Relaxed structures: Fd-3m LaRh2(110) on Cmcm TaB(111)

2 cells of LaRh2(110) on 4 of TaB(111), with [1-12] along [31-4]; the film is strained by +3.9% and −4.8% in the plane and +1.4% along its normal. The learned potential PET-MAD placed the film on the substrate, for up to three pairs of terminations. DFT then relaxed up to 6 Å on each side of the interface, with the rest of the substrate held and the rest of the film rigid, and the same atoms of each slab alone.

The interface (48 B, 20 La, 40 Rh and 48 Ta atoms), relaxed in r2SCAN+rVV10:
156
Lattice="7.9063 4.4779 0 -2.358 8.9559 0 0 0 40.32" pbc="T T F"
B 1.231 3.885 7.441
B 5.773 3.886 7.441
B 0.051 8.363 7.441
B 4.594 8.363 7.441
Ta -1.048 4.509 7.583
Ta 3.494 4.509 7.583
Ta -2.227 8.987 7.583
Ta 2.316 8.987 7.583
Ta 2.412 1.805 8.028
B 0.141 2.53 8.016
Ta 1.233 6.283 8.028
Ta 5.775 6.283 8.028
B -1.038 7.008 8.016
B 3.505 7.008 8.016
Ta 4.596 10.761 8.028
B 2.326 11.486 8.016
B 3.577 3.244 9.547
B 2.398 7.722 9.547
B 6.941 7.722 9.547
B 5.762 12.2 9.547
Ta 1.306 3.955 9.759
Ta 5.849 3.955 9.759
Ta 0.127 8.433 9.759
Ta 4.67 8.433 9.759
Ta 0.21 1.232 10.168
Ta -0.969 5.71 10.168
Ta 3.574 5.71 10.168
Ta 2.395 10.188 10.168
B 2.48 1.944 10.365
B 1.301 6.422 10.365
B 5.844 6.422 10.365
B 4.665 10.9 10.365
B 1.38 2.656 11.743
B 0.201 7.134 11.743
B 4.744 7.134 11.743
B 3.565 11.612 11.743
Ta 3.651 3.373 11.925
Ta 2.472 7.851 11.925
Ta 7.015 7.851 11.925
Ta 5.836 12.329 11.925
Ta 1.378 5.127 12.377
Ta 5.921 5.127 12.377
Ta 0.2 9.605 12.377
Ta 4.742 9.605 12.377
B 0.286 1.364 12.564
B -0.893 5.842 12.564
B 3.65 5.842 12.564
B 2.471 10.32 12.564
B 2.558 6.565 13.927
B 7.1 6.565 13.927
B 1.378 11.043 13.927
B 5.921 11.043 13.927
Ta 1.465 2.802 14.114
Ta 0.286 7.28 14.114
Ta 4.829 7.28 14.114
Ta 3.65 11.758 14.114
Ta -0.8 4.555 14.561
Ta 3.734 4.553 14.587
Ta -1.984 9.033 14.552
Ta 2.556 9.037 14.576
B 1.469 5.268 14.768
B 6.006 5.276 14.761
B 0.292 9.764 14.757
B 4.826 9.757 14.753
B 1.549 1.514 16.109
B 0.367 5.986 16.131
B 4.922 5.989 16.134
B 3.737 10.475 16.147
Ta 3.824 2.23 16.333
Ta 2.647 6.7 16.326
Ta 7.18 6.706 16.306
Ta 6.004 11.179 16.299
Ta 0.369 8.453 16.746
Ta 4.906 8.454 16.738
Ta 1.553 3.981 16.805
Ta 6.088 3.978 16.776
B -0.721 4.701 16.918
B -1.9 9.204 16.898
B 3.822 4.668 16.984
B 2.645 9.174 16.953
B 2.756 5.395 18.286
B 1.563 9.861 18.291
B 6.082 9.904 18.32
Ta 1.645 1.621 18.448
B 7.292 5.454 18.376
Ta 0.453 6.085 18.514
Ta 4.98 6.135 18.51
Ta 3.796 10.613 18.552
Ta -0.665 3.436 18.924
Ta -1.826 7.889 18.855
Ta 2.711 7.861 18.937
B 4.963 8.641 19.032
Ta 3.877 3.397 19.07
B 6.163 4.189 19.111
B 0.437 8.502 19.071
B 1.587 3.989 19.285
Rh 2.48 5.642 20.419
Rh 1.263 9.963 20.427
Rh 5.555 7.675 20.807
Rh 4.625 12.158 20.807
Rh 0.153 4.347 21.285
La 0.377 1.339 21.58
Rh 2.679 3.206 21.572
La -0.066 7.3 21.715
La 4.98 5.107 21.956
La 3.173 8.259 22.14
Rh 5.593 10.03 22.063
Rh 2.843 11.098 22.156
Rh 2.103 5.477 23.154
Rh 0.76 10.001 23.206
Rh 6.282 7.762 23.328
Rh 4.932 12.188 23.401
La 1.075 3.005 24.496
La -0.741 5.802 24.63
Rh 4.117 6.606 24.577
Rh 1.483 7.744 24.6
Rh -1.065 8.907 24.646
La 4.304 3.513 24.689
Rh 6.692 5.502 24.652
La 3.889 9.72 24.803
Rh 2.122 5.507 26.001
Rh 6.076 7.746 26.001
Rh 0.944 9.985 26.001
Rh 4.896 12.224 26.001
La 0.393 1.292 27.369
Rh 2.712 3.27 27.368
Rh 0.149 4.384 27.37
La 5.029 5.241 27.369
La -0.103 7.48 27.369
La 3.167 8.009 27.369
Rh 5.486 9.987 27.368
Rh 2.923 11.101 27.37
Rh 6.057 7.719 28.747
Rh 0.925 9.958 28.747
Rh 2.139 5.531 28.752
Rh 4.913 12.248 28.752
La 1.068 2.994 30.027
La 4.347 3.539 30.022
La -0.785 5.778 30.022
La 3.842 9.711 30.027
Rh 6.667 5.508 30.191
Rh 4.099 6.627 30.21
Rh 1.535 7.747 30.191
Rh -1.033 8.866 30.21
Rh 2.102 5.497 31.472
Rh 6.098 7.757 31.47
Rh 0.965 9.996 31.47
Rh 4.876 12.213 31.472
Rh 2.729 3.266 32.697
Rh 0.154 4.371 32.741
Rh 5.503 9.983 32.697
Rh 2.928 11.088 32.741
La 0.505 1.587 32.901
La 4.905 4.989 32.867
La -0.227 7.228 32.867
La 3.279 8.304 32.901

The strained slab of Fd-3m LaRh2(110) alone (20 La and 40 Rh atoms), relaxed in r2SCAN+rVV10:
60
Lattice="7.9063 4.4779 0 -2.358 8.9559 0 0 0 25.6" pbc="T T F"
Rh 2.196 5.754 6.78
Rh 5.921 7.462 6.78
Rh 0.788 9.701 6.78
Rh 4.97 12.471 6.78
La 0.413 1.426 7.365
La 4.928 5.071 7.367
La -0.204 7.309 7.367
La 3.187 8.143 7.365
Rh 2.67 3.249 7.922
Rh 0.105 4.368 7.898
Rh 5.444 9.966 7.922
Rh 2.879 11.085 7.898
Rh 2.071 5.468 9.323
Rh 6.044 7.747 9.322
Rh 0.912 9.986 9.322
Rh 4.845 12.185 9.323
La 1.012 2.917 10.507
La 4.328 3.58 10.508
Rh 6.624 5.488 10.519
La -0.804 5.819 10.508
Rh 4.058 6.606 10.506
Rh 1.492 7.727 10.519
Rh -1.074 8.845 10.506
La 3.787 9.634 10.507
Rh 2.081 5.487 11.953
Rh 6.035 7.727 11.953
Rh 0.903 9.966 11.953
Rh 4.855 12.204 11.953
La 0.352 1.273 13.321
Rh 2.671 3.25 13.321
Rh 0.108 4.364 13.322
La 4.988 5.222 13.322
La -0.144 7.461 13.322
La 3.126 7.99 13.321
Rh 5.445 9.967 13.321
Rh 2.882 11.081 13.322
Rh 2.098 5.511 14.705
Rh 6.016 7.699 14.7
Rh 0.884 9.938 14.7
Rh 4.872 12.228 14.705
La 1.026 2.974 15.979
La 4.306 3.52 15.974
La -0.826 5.759 15.974
La 3.801 9.691 15.979
Rh 6.626 5.488 16.143
Rh 1.494 7.727 16.143
Rh 4.058 6.608 16.162
Rh -1.074 8.847 16.162
Rh 2.061 5.477 17.425
Rh 6.056 7.737 17.422
Rh 0.924 9.976 17.422
Rh 4.835 12.194 17.425
Rh 2.688 3.246 18.649
Rh 5.462 9.963 18.649
Rh 0.113 4.351 18.694
Rh 2.887 11.068 18.694
La 4.864 4.969 18.819
La -0.268 7.208 18.819
La 0.464 1.568 18.854
La 3.238 8.285 18.854

The interface (48 B, 20 La, 40 Rh and 48 Ta atoms), relaxed in r2SCAN+rVV10:
156
Lattice="7.9063 4.4779 0 -2.358 8.9559 0 0 0 40.32" pbc="T T F"
B 1.231 3.885 7.067
B 5.773 3.886 7.067
B 0.051 8.363 7.067
B 4.594 8.363 7.067
Ta -1.048 4.509 7.209
Ta 3.494 4.509 7.209
Ta -2.227 8.987 7.209
Ta 2.316 8.987 7.209
B 0.141 2.53 7.642
B -1.038 7.008 7.642
B 3.505 7.008 7.642
B 2.326 11.486 7.642
Ta 2.412 1.805 7.654
Ta 1.233 6.283 7.654
Ta 5.775 6.283 7.654
Ta 4.596 10.761 7.654
B 3.577 3.244 9.173
B 2.398 7.722 9.173
B 6.941 7.722 9.173
B 5.762 12.2 9.173
Ta 1.306 3.955 9.386
Ta 5.849 3.955 9.386
Ta 0.127 8.433 9.386
Ta 4.67 8.433 9.386
Ta 0.21 1.232 9.794
Ta -0.969 5.71 9.794
Ta 3.574 5.71 9.794
Ta 2.395 10.188 9.794
B 2.48 1.944 9.991
B 1.301 6.422 9.991
B 5.844 6.422 9.991
B 4.665 10.9 9.991
B 1.38 2.656 11.369
B 0.201 7.134 11.369
B 4.744 7.134 11.369
B 3.565 11.612 11.369
Ta 3.651 3.373 11.551
Ta 2.472 7.851 11.551
Ta 7.015 7.851 11.551
Ta 5.836 12.329 11.551
Ta 1.378 5.127 12.003
Ta 5.921 5.127 12.003
Ta 0.2 9.605 12.003
Ta 4.742 9.605 12.003
B 0.286 1.364 12.191
B -0.893 5.842 12.191
B 3.65 5.842 12.191
B 2.471 10.32 12.191
B 2.558 6.565 13.553
B 7.1 6.565 13.553
B 1.378 11.043 13.553
B 5.921 11.043 13.553
Ta 1.465 2.802 13.74
Ta 0.286 7.28 13.74
Ta 4.829 7.28 13.74
Ta 3.65 11.758 13.74
Ta -0.801 4.557 14.199
Ta 3.738 4.552 14.189
Ta -1.983 9.04 14.194
Ta 2.557 9.033 14.191
B 1.467 5.275 14.389
B 6.015 5.284 14.375
B 0.291 9.757 14.383
B 4.834 9.756 14.384
B 4.917 5.983 15.739
B 1.548 1.519 15.761
B 0.376 5.993 15.767
B 3.731 10.468 15.75
Ta 3.817 2.229 15.944
Ta 2.649 6.694 15.948
Ta 6.009 11.187 15.948
Ta 7.188 6.708 15.961
Ta 1.551 3.981 16.416
Ta 6.094 3.982 16.37
Ta 0.361 8.453 16.377
Ta 4.918 8.452 16.378
B 3.827 4.691 16.55
B -0.712 4.688 16.584
B -1.887 9.185 16.557
B 2.641 9.165 16.56
B 1.54 9.845 17.894
B 6.082 9.882 17.895
B 7.283 5.443 18.045
B 2.763 5.416 18.063
Ta 0.459 6.137 18.124
Ta 4.995 6.136 18.081
Ta 3.785 10.604 18.122
Ta 1.626 1.634 18.156
Ta -1.873 7.873 18.544
Ta 3.926 3.389 18.561
Ta 2.691 7.872 18.552
Ta -0.608 3.493 18.686
B 6.153 4.196 18.671
B 0.438 8.522 18.724
B 4.953 8.635 18.676
B 1.684 4.142 18.758
Rh 1.238 10.084 20.043
Rh 5.989 10.207 20.035
Rh 5.215 7.432 20.389
Rh 3.723 11.969 20.402
Rh 1.778 3.044 20.594
La 3.463 5.395 21.058
La 7.52 5.365 21.146
Rh -0.478 4.011 21.419
La 0.14 7.279 21.411
La 3.455 9.222 21.389
Rh 0.565 9.753 22.668
Rh 1.597 4.771 22.846
Rh 4.698 11.452 22.786
Rh 5.776 7.199 22.891
La 4.135 3.074 23.733
Rh 6.324 4.879 24.04
Rh 3.723 6.045 24.035
Rh 1.267 7.24 24.016
Rh -1.346 8.34 24.041
La -1.128 5.255 24.093
La 0.781 2.373 24.184
La 3.522 9.146 24.453
Rh 1.776 4.974 25.538
Rh 5.717 7.079 25.506
Rh 0.603 9.4 25.466
Rh 4.591 11.705 25.519
La 0.043 0.677 26.854
Rh 2.36 2.649 26.852
Rh -0.209 3.774 26.854
La 4.679 4.626 26.853
La -0.453 6.865 26.853
La 2.817 7.394 26.854
Rh 5.134 9.366 26.852
Rh 2.565 10.491 26.854
Rh 1.788 4.917 28.221
Rh 5.704 7.092 28.174
Rh 0.572 9.331 28.174
Rh 4.562 11.633 28.221
La 0.723 2.347 29.575
La 4.036 2.975 29.582
La -1.097 5.214 29.582
La 3.498 9.064 29.575
Rh 6.331 4.891 29.674
Rh 3.731 6.03 29.684
Rh 1.198 7.13 29.674
Rh -1.401 8.269 29.684
Rh 5.755 7.176 30.804
Rh 0.623 9.415 30.804
Rh 1.762 4.893 30.98
Rh 4.537 11.61 30.98
Rh 2.348 2.628 32.181
Rh -0.212 3.743 32.211
Rh 5.122 9.345 32.181
Rh 2.562 10.46 32.211
La 0.12 0.935 32.608
La 4.561 4.435 32.575
La -0.572 6.674 32.575
La 2.894 7.652 32.608
Rh 5.525 6.735 33.305
Rh 0.393 8.974 33.305

The strained slab of Fd-3m LaRh2(110) alone (20 La and 40 Rh atoms), relaxed in r2SCAN+rVV10:
60
Lattice="7.9063 4.4779 0 -2.358 8.9559 0 0 0 26.88" pbc="T T F"
La 3.392 9.147 6.715
Rh 5.332 7.059 7.288
Rh 4.805 12.11 7.373
La -0.008 0.853 7.87
La 4.178 5.027 8.064
Rh 2.493 10.782 8.273
Rh -0.206 3.685 8.407
La -0.132 6.85 8.411
Rh 5.395 9.57 8.364
Rh 2.322 2.668 8.47
Rh 0.551 9.38 9.628
Rh 1.677 4.822 9.796
Rh 5.735 7.177 9.83
Rh 4.488 11.555 9.871
La 3.351 8.839 10.645
La 0.659 2.281 11.042
La 3.994 2.95 11.046
Rh 6.256 4.87 11.042
Rh 3.705 5.955 11.031
Rh -1.428 8.223 11.023
Rh 1.09 7.086 11.051
La -1.231 5.147 11.159
Rh 5.665 7.131 12.441
Rh 0.57 9.386 12.371
Rh 1.719 4.897 12.472
Rh 4.487 11.576 12.468
La -0.007 0.671 13.802
Rh 2.31 2.643 13.801
Rh -0.259 3.768 13.802
La 4.628 4.62 13.801
La -0.504 6.859 13.801
La 2.767 7.388 13.802
Rh 5.084 9.359 13.801
Rh 2.515 10.485 13.802
Rh 5.654 7.086 15.122
Rh 0.522 9.325 15.122
Rh 1.738 4.91 15.17
Rh 4.512 11.627 15.17
La 0.673 2.341 16.523
La 3.985 2.969 16.53
La -1.147 5.208 16.53
La 3.447 9.058 16.523
Rh 6.28 4.885 16.622
Rh 3.681 6.024 16.632
Rh 1.148 7.124 16.622
Rh -1.451 8.263 16.632
Rh 5.705 7.17 17.753
Rh 0.573 9.409 17.753
Rh 1.712 4.887 17.929
Rh 4.487 11.604 17.929
Rh 2.298 2.622 19.13
Rh 5.072 9.338 19.13
Rh -0.262 3.737 19.16
Rh 2.512 10.454 19.16
La 4.51 4.429 19.523
La -0.622 6.668 19.523
La 0.07 0.929 19.556
La 2.844 7.646 19.556
Rh 5.475 6.729 20.254
Rh 0.343 8.968 20.254

The interface (48 B, 20 La, 40 Rh and 48 Ta atoms), relaxed in r2SCAN+rVV10:
156
Lattice="7.9063 4.4779 0 -2.358 8.9559 0 0 0 40.32" pbc="T T F"
B 1.231 3.885 7.228
B 5.773 3.886 7.228
B 0.051 8.363 7.228
B 4.594 8.363 7.228
Ta -1.048 4.509 7.37
Ta 3.494 4.509 7.37
Ta -2.227 8.987 7.37
Ta 2.316 8.987 7.37
Ta 2.412 1.805 7.815
B 0.141 2.53 7.803
Ta 1.233 6.283 7.815
Ta 5.775 6.283 7.815
B -1.038 7.008 7.803
B 3.505 7.008 7.803
Ta 4.596 10.761 7.815
B 2.326 11.486 7.803
B 3.577 3.244 9.334
B 2.398 7.722 9.334
B 6.941 7.722 9.334
B 5.762 12.2 9.334
Ta 1.306 3.955 9.546
Ta 5.849 3.955 9.546
Ta 0.127 8.433 9.546
Ta 4.67 8.433 9.546
Ta 0.21 1.232 9.955
Ta -0.969 5.71 9.955
Ta 3.574 5.71 9.955
Ta 2.395 10.188 9.955
B 2.48 1.944 10.152
B 1.301 6.422 10.152
B 5.844 6.422 10.152
B 4.665 10.9 10.152
B 1.38 2.656 11.53
B 0.201 7.134 11.53
B 4.744 7.134 11.53
B 3.565 11.612 11.53
Ta 3.651 3.373 11.712
Ta 2.472 7.851 11.712
Ta 7.015 7.851 11.712
Ta 5.836 12.329 11.712
Ta 1.378 5.127 12.164
Ta 5.921 5.127 12.164
Ta 0.2 9.605 12.164
Ta 4.742 9.605 12.164
B 0.286 1.364 12.351
B -0.893 5.842 12.351
B 3.65 5.842 12.351
B 2.471 10.32 12.351
B 2.558 6.565 13.714
B 7.1 6.565 13.714
B 1.378 11.043 13.714
B 5.921 11.043 13.714
Ta 1.465 2.802 13.901
Ta 0.286 7.28 13.901
Ta 4.829 7.28 13.901
Ta 3.65 11.758 13.901
Ta 2.565 9.036 14.346
Ta -0.796 4.559 14.358
Ta 3.736 4.553 14.357
Ta -1.979 9.039 14.354
B 6.011 5.276 14.541
B 0.294 9.768 14.533
B 4.838 9.761 14.537
B 1.468 5.272 14.552
B 1.548 1.519 15.922
B 0.372 5.994 15.936
B 4.91 5.984 15.919
B 3.728 10.473 15.918
Ta 3.82 2.227 16.106
Ta 2.645 6.697 16.107
Ta 7.187 6.691 16.112
Ta 6.004 11.192 16.115
Ta 0.363 8.467 16.505
Ta 4.921 8.455 16.512
Ta 1.549 3.994 16.598
Ta 6.094 3.977 16.553
B -0.71 4.712 16.728
B 3.825 4.693 16.733
B -1.892 9.177 16.727
B 2.648 9.177 16.69
B 6.066 9.858 18.064
B 2.725 5.431 18.226
B 1.527 9.873 18.162
Ta 1.621 1.637 18.272
B 7.269 5.431 18.256
Ta 0.428 6.137 18.322
Ta 4.986 6.149 18.256
Ta 3.8 10.565 18.31
Ta 2.718 7.908 18.629
Ta -0.66 3.427 18.701
Ta -1.823 7.86 18.73
Ta 3.934 3.418 18.764
B 0.452 8.542 18.764
B 4.992 8.578 18.822
B 6.164 4.139 18.872
B 1.669 4.092 19.003
Rh 5.91 10.251 20.226
Rh 3.4 11.792 20.687
Rh 0.323 4.391 20.809
Rh 2.789 3.241 20.999
La 2.429 6.081 21.125
La 7.517 5.071 21.189
La 1.012 9.462 21.201
La 5.333 7.604 21.396
Rh -0.499 6.766 22.36
Rh 3.692 9.425 22.384
Rh 4.638 4.564 22.517
Rh 0.844 2.625 22.648
Rh 1.611 8.056 23.683
Rh -0.949 9.163 23.75
La 4.702 11.775 23.715
Rh 6.688 5.853 23.81
Rh 4.123 6.954 23.8
La 3.78 2.206 23.944
La 6.532 9.032 23.937
La 1.843 4.962 24.007
Rh 4.756 4.75 25.218
Rh -0.339 6.987 25.174
Rh 3.568 9.192 25.172
Rh 0.793 2.408 25.252
Rh 2.785 3.596 26.56
La 7.665 4.454 26.56
Rh 0.216 4.721 26.559
La 2.533 6.693 26.56
La 5.803 7.222 26.559
La 0.671 9.461 26.559
Rh 5.559 10.313 26.56
Rh 2.99 11.438 26.559
Rh 0.805 2.481 27.926
Rh 4.759 4.72 27.926
Rh -0.373 6.959 27.926
Rh 3.579 9.198 27.926
Rh 6.739 5.835 29.341
Rh 4.168 6.958 29.344
Rh 1.607 8.074 29.341
Rh -0.964 9.197 29.344
La 3.679 2.147 29.366
La 1.873 5.052 29.363
La 6.453 8.864 29.366
La 4.647 11.769 29.363
Rh 0.798 2.462 30.617
Rh 4.767 4.737 30.613
Rh -0.365 6.976 30.613
Rh 3.573 9.179 30.617
Rh 2.783 3.599 31.958
Rh 0.213 4.718 31.951
Rh 5.558 10.316 31.958
Rh 2.987 11.435 31.951
La 2.462 6.521 32.505
La 5.87 7.397 32.507
La 0.738 9.636 32.507
La 5.236 13.238 32.505
Rh 0.72 2.3 33.134
Rh 4.851 4.901 33.134
Rh -0.282 7.14 33.134
Rh 3.494 9.017 33.134

The strained slab of Fd-3m LaRh2(110) alone (20 La and 40 Rh atoms), relaxed in r2SCAN+rVV10:
60
Lattice="7.9063 4.4779 0 -2.358 8.9559 0 0 0 25.6" pbc="T T F"
La 5.909 7.677 6.781
La 0.821 9.934 6.756
Rh 2.775 3.569 6.923
Rh 5.55 10.28 6.925
La 7.582 4.411 7.013
Rh 0.275 4.763 6.987
La 2.404 6.629 7
Rh 3.049 11.478 6.986
Rh 0.791 2.52 8.219
Rh 4.695 4.738 8.217
Rh -0.443 6.979 8.218
Rh 3.564 9.233 8.218
Rh 6.683 5.872 9.471
Rh 4.145 6.979 9.488
Rh 1.551 8.106 9.466
Rh -0.983 9.221 9.491
La 3.683 2.226 9.691
La 1.811 4.989 9.696
La 6.459 8.946 9.695
La 4.583 11.709 9.692
Rh 0.755 2.478 10.924
Rh 4.725 4.758 10.915
Rh -0.406 6.999 10.916
Rh 3.529 9.194 10.92
Rh 2.748 3.614 12.319
La 7.628 4.472 12.319
Rh 0.179 4.739 12.318
La 2.496 6.711 12.319
La 5.766 7.24 12.318
La 0.634 9.479 12.318
Rh 5.522 10.331 12.319
Rh 2.953 11.456 12.318
Rh 0.768 2.499 13.685
Rh 4.722 4.738 13.685
Rh -0.41 6.977 13.685
Rh 3.542 9.216 13.685
La 3.642 2.165 15.126
La 1.836 5.07 15.123
Rh 6.702 5.853 15.1
Rh 4.131 6.976 15.103
Rh 1.57 8.092 15.1
La 6.416 8.882 15.126
Rh -1.001 9.215 15.103
La 4.61 11.787 15.123
Rh 0.761 2.48 16.376
Rh 4.73 4.755 16.373
Rh -0.402 6.994 16.373
Rh 3.536 9.197 16.376
Rh 2.746 3.617 17.717
Rh 0.176 4.736 17.71
Rh 5.521 10.334 17.717
Rh 2.95 11.452 17.71
La 7.557 4.3 18.265
La 2.425 6.539 18.265
La 5.833 7.414 18.267
La 0.701 9.653 18.267
Rh 0.683 2.318 18.893
Rh 4.814 4.918 18.893
Rh -0.319 7.157 18.893
Rh 3.457 9.035 18.893
